Relaxed crystal structures

NdMg (Pm-3m), relaxed in PBE:
{"group": "Pm-3m", "cell": {"a": 3.888}, "sites": [["Nd", "1a", 0, 0, 0], ["Mg", "1b", 0.5, 0.5, 0.5]]}

NdMg3 (Fm-3m), relaxed in PBE:
{"group": "Fm-3m", "cell": {"a": 7.418}, "sites": [["Nd", "4a", 0, 0, 0], ["Mg", "4b", 0.5, 0.5, 0.5], ["Mg", "8c", 0.25, 0.25, 0.25]]}

NdMg2 (Fd-3m), relaxed in PBE:
{"group": "Fd-3m", "origin": 2, "cell": {"a": 8.68}, "sites": [["Nd", "8a", 0.125, 0.125, 0.125], ["Mg", "16d", 0.5, 0.5, 0.5]]}

NdMg7 (Pmmn), relaxed in PBE:
{"group": "Pmmn", "origin": 2, "cell": {"a": 7.074, "b": 5.118, "c": 10.862}, "sites": [["Nd", "2a", 0.25, 0.25, 0.1057], ["Mg", "2a", 0.25, 0.25, 0.5754], ["Mg", "2b", 0.25, 0.75, 0.9038], ["Mg", "2b", 0.25, 0.75, 0.3829], ["Mg", "4f", -0.0217, 0.25, 0.3556], ["Mg", "4f", 0.0271, 0.25, 0.8349]]}

NdMg3 (P63/mmc), relaxed in PBE:
{"group": "P6_3/mmc", "cell": {"a": 6.819, "c": 5.227}, "sites": [["Nd", "2c", "1/3", "2/3", 0.25], ["Mg", "6h", 0.8381, 0.6762, 0.25]]}

Nd3Mg (Fm-3m), relaxed in PBE:
{"group": "Fm-3m", "cell": {"a": 8.033}, "sites": [["Mg", "4a", 0, 0, 0], ["Nd", "4b", 0.5, 0.5, 0.5], ["Nd", "8c", 0.25, 0.25, 0.25]]}

Nd (Im-3m), no spin, relaxed in PBE:
{"group": "Im-3m", "cell": {"a": 4.144}, "sites": [["Nd", "2a", 0, 0, 0]]}

NdMg3 (Pm-3m), relaxed in PBE:
{"group": "Pm-3m", "cell": {"a": 4.757}, "sites": [["Nd", "1a", 0, 0, 0], ["Mg", "3c", 0, 0.5, 0.5]]}

NdMg3 (P63/mmc), relaxed in PBE:
{"group": "P6_3/mmc", "cell": {"a": 6.764, "c": 10.752}, "sites": [["Nd", "2a", 0, 0, 0], ["Nd", "2c", "1/3", "2/3", 0.25], ["Mg", "6g", 0.5, 0, 0], ["Mg", "6h", 0.8284, 0.6568, 0.25]]}

NdMg3 (R-3m), relaxed in PBE:
{"group": "R-3m", "cell": {"a": 6.758, "c": 32.28}, "sites": [["Nd", "6c", 0, 0, 0.1258], ["Nd", "6c", 0, 0, 0.287], ["Mg", "18h", 0.4946, 0.5054, 0.1258], ["Mg", "18h", 0.4981, 0.5019, 0.2922]]}

NdMg3 (R-3m), no spin, relaxed in PBE:
{"group": "R-3m", "cell": {"a": 6.755, "c": 24.145}, "sites": [["Nd", "3a", 0, 0, 0], ["Nd", "6c", 0, 0, 0.2174], ["Mg", "9e", 0.5, 0, 0], ["Mg", "18h", 0.4953, 0.5047, 0.2231]]}

NdMg7 (Fm-3m), relaxed in PBE:
{"group": "Fm-3m", "cell": {"a": 9.355}, "sites": [["Nd", "4a", 0, 0, 0], ["Mg", "4b", 0.5, 0.5, 0.5], ["Mg", "24d", 0, 0.25, 0.25]]}

NdMg7 (P4/mmm), relaxed in PBE:
{"group": "P4/mmm", "cell": {"a": 4.942, "c": 8.06}, "sites": [["Nd", "1a", 0, 0, 0], ["Mg", "1c", 0.5, 0.5, 0], ["Mg", "4i", 0, 0.5, 0.2664], ["Mg", "1b", 0, 0, 0.5], ["Mg", "1d", 0.5, 0.5, 0.5]]}

Nd3Mg (Pm-3m), relaxed in PBE:
{"group": "Pm-3m", "cell": {"a": 5.045}, "sites": [["Mg", "1a", 0, 0, 0], ["Nd", "3c", 0, 0.5, 0.5]]}

Nd (Fm-3m), no spin, relaxed in PBE:
{"group": "Fm-3m", "cell": {"a": 5.218}, "sites": [["Nd", "4a", 0, 0, 0]]}

NdMg3 (R-3m), relaxed in PBE:
{"group": "R-3m", "cell": {"a": 6.755, "c": 24.145}, "sites": [["Nd", "3a", 0, 0, 0], ["Nd", "6c", 0, 0, 0.2174], ["Mg", "9e", 0.5, 0, 0], ["Mg", "18h", 0.4953, 0.5047, 0.2231]]}

Nd3Mg13 (R3m), relaxed in PBE:
{"group": "R3m", "cell": {"a": 6.705, "c": 31.96}, "sites": [["Nd", "3a", 0, 0, 0.1245], ["Nd", "3a", 0, 0, 0.8728], ["Nd", "3a", 0, 0, 0.281], ["Mg", "3a", 0, 0, 0.7045], ["Mg", "9b", 0.4973, 0.5027, 0.1185], ["Mg", "9b", 0.5079, 0.4921, 0.8703], ["Mg", "9b", 0.4985, 0.5015, 0.2906], ["Mg", "9b", 0.5022, 0.4978, 0.7041]]}
